Relaxed structures: Hf2Ni2Zn3

In Hf2Ni2Zn3, every Hf atom was replaced by Ti, Nb or Ta. Each began in the structure of Hf2Ni2Zn3, and the atoms and the lattice relaxed within its symmetry.

Hf2Ni2Zn3 (C2/m), relaxed in PBEsol (VASP):
{"group": "C2/m", "cell": {"a": 8.793, "b": 4.018, "c": 6.212, "beta": 111.15}, "sites": [["Hf", "4i", 0.1449, 0.5, 0.7795], ["Ni", "4i", 0.1468, 0.5, 0.1962], ["Zn", "2a", 0, 0, 0], ["Zn", "4i", 0.1221, 0, 0.4392]]}

Ti2Ni2Zn3 (C2/m), relaxed in PBEsol (VASP):
{"group": "C2/m", "cell": {"a": 8.287, "b": 3.963, "c": 6.101, "beta": 109.98}, "sites": [["Ni", "4i", 0.1539, 0.5, 0.1879], ["Ti", "4i", 0.1408, 0.5, 0.7816], ["Zn", "2a", 0, 0, 0], ["Zn", "4i", 0.1247, 0, 0.4379]]}

Nb2Ni2Zn3 (C2/m), relaxed in PBEsol (VASP):
{"group": "C2/m", "cell": {"a": 8.629, "b": 3.897, "c": 6.17, "beta": 111.54}, "sites": [["Nb", "4i", 0.1462, 0.5, 0.7858], ["Ni", "4i", 0.1514, 0.5, 0.1959], ["Zn", "2a", 0, 0, 0], ["Zn", "4i", 0.1191, 0, 0.4368]]}

Ta2Ni2Zn3 (C2/m), relaxed in PBEsol (VASP):
{"group": "C2/m", "cell": {"a": 8.723, "b": 3.889, "c": 6.108, "beta": 111.92}, "sites": [["Ni", "4i", 0.1488, 0.5, 0.1976], ["Ta", "4i", 0.1505, 0.5, 0.7889], ["Zn", "2a", 0, 0, 0], ["Zn", "4i", 0.1175, 0, 0.4383]]}

Ti2Ni2Zn3 (C2/m), held on the lattice of Hf2Ni2Zn3, relaxed in r2SCAN (VASP):
{"group": "C2/m", "cell": {"a": 8.85, "b": 4.043, "c": 6.224, "beta": 111.12}, "sites": [["Ni", "4i", 0.1487, 0.5, 0.1848], ["Ti", "4i", 0.1473, 0.5, 0.7888], ["Zn", "2a", 0, 0, 0], ["Zn", "4i", 0.1257, 0, 0.4429]]}

Ti2Ni2Zn3 (C2/m), held on the lattice of Hf2Ni2Zn3, relaxed in PBEsol (VASP):
{"group": "C2/m", "cell": {"a": 8.793, "b": 4.018, "c": 6.212, "beta": 111.15}, "sites": [["Ni", "4i", 0.1496, 0.5, 0.1851], ["Ti", "4i", 0.1477, 0.5, 0.7896], ["Zn", "2a", 0, 0, 0], ["Zn", "4i", 0.1251, 0, 0.442]]}
